Relaxed structures: Im-3m Ta(110) on Fd-3m Ge(110)

6 cells of Ta(110) on 2 of Ge(110), with [1-1-1] along [001]; the film is strained by −0.8% and −0.8% in the plane and +1.0% along its normal. The learned potential PET-MAD placed the film on the substrate, for up to three pairs of terminations. DFT then relaxed up to 6 Å on each side of the interface, with the rest of the substrate held and the rest of the film rigid, and the same atoms of each slab alone.

The interface (Ge44H4Ta30), relaxed in r2SCAN+rVV10:
78
Lattice="0 5.658 0 -8.0016 0 0 0 0 46.08" pbc="T T F"
H -7.991 1.942 6.689
H -3.99 1.942 6.689
H -6 5.136 6.686
H -1.999 5.136 6.686
Ge -7.998 2.852 7.931
Ge -3.997 2.852 7.931
Ge -5.997 4.229 7.931
Ge -1.997 4.229 7.931
Ge -5.998 0.001 9.903
Ge -1.997 0.001 9.903
Ge -7.998 1.418 9.902
Ge -3.997 1.418 9.902
Ge -8 2.829 11.905
Ge -3.999 2.829 11.905
Ge -5.999 4.246 11.905
Ge -1.998 4.246 11.905
Ge -6.001 0 13.906
Ge -2 0 13.906
Ge -4.001 1.415 13.906
Ge 0 1.415 13.906
Ge -4.001 2.829 15.906
Ge 0 2.829 15.906
Ge -6.001 4.244 15.906
Ge -2 4.244 15.906
Ge -6.001 0 17.906
Ge -2 0 17.906
Ge -4.001 1.415 17.906
Ge 0 1.415 17.906
Ge -4.001 2.829 19.907
Ge 0 2.829 19.907
Ge -6.001 4.244 19.907
Ge -2 4.244 19.907
Ge -6.001 0 21.907
Ge -2 0 21.907
Ge -4.001 1.415 21.907
Ge 0 1.415 21.907
Ge -4.017 2.77 23.931
Ge -7.987 2.908 23.852
Ge -5.953 4.231 23.89
Ge -2.045 4.24 23.924
Ge -7.962 1.408 25.731
Ge -2.013 0.102 25.853
Ge -6.062 5.55 25.94
Ge -4.073 1.459 26.028
Ge -7.535 2.013 28.025
Ge -4.164 2.881 28.05
Ge -7.046 4.488 28.061
Ge -1.773 5.04 28.137
Ta -0.365 0.564 30.072
Ta -3.065 1.401 30.109
Ta -5.78 2.458 30.069
Ta -0.492 3.374 30.127
Ta -3.125 4.225 30.115
Ta -5.693 5.317 30.159
Ta -7.089 1.48 32.433
Ta -4.444 3.349 32.446
Ta -1.756 5.239 32.444
Ta -4.427 0.529 32.462
Ta -1.774 2.404 32.461
Ta -7.087 4.309 32.456
Ta -0.43 0.52 34.782
Ta -3.098 1.463 34.782
Ta -5.765 2.406 34.782
Ta -0.43 3.349 34.782
Ta -3.098 4.292 34.782
Ta -5.765 5.235 34.782
Ta -4.432 0.521 37.163
Ta -7.099 1.464 37.163
Ta -1.765 2.407 37.163
Ta -4.432 3.35 37.163
Ta -7.099 4.293 37.163
Ta -1.765 5.236 37.163
Ta -0.431 0.517 39.392
Ta -3.099 1.461 39.392
Ta -5.766 2.404 39.392
Ta -0.431 3.347 39.392
Ta -3.099 4.29 39.392
Ta -5.766 5.233 39.392

The strained slab of Im-3m Ta(110) alone (Ta30), relaxed in r2SCAN+rVV10:
30
Lattice="0 5.658 0 -8.0016 0 0 0 0 22.4" pbc="T T F"
Ta -0.433 0.52 6.621
Ta -3.1 1.463 6.622
Ta -5.767 2.406 6.622
Ta -0.433 3.349 6.622
Ta -3.101 4.292 6.622
Ta -5.768 5.235 6.622
Ta -4.434 0.52 8.869
Ta -7.101 1.463 8.869
Ta -1.767 2.406 8.87
Ta -4.434 3.349 8.87
Ta -7.101 4.292 8.87
Ta -1.767 5.235 8.869
Ta -0.433 0.519 11.202
Ta -3.1 1.462 11.202
Ta -5.768 2.405 11.202
Ta -0.433 3.348 11.202
Ta -3.1 4.291 11.202
Ta -5.768 5.234 11.202
Ta -4.435 0.52 13.582
Ta -7.102 1.463 13.582
Ta -1.767 2.406 13.582
Ta -4.435 3.349 13.582
Ta -7.102 4.292 13.582
Ta -1.767 5.235 13.582
Ta -0.434 0.517 15.811
Ta -3.101 1.46 15.811
Ta -5.769 2.403 15.811
Ta -0.434 3.346 15.811
Ta -3.101 4.289 15.811
Ta -5.769 5.232 15.811
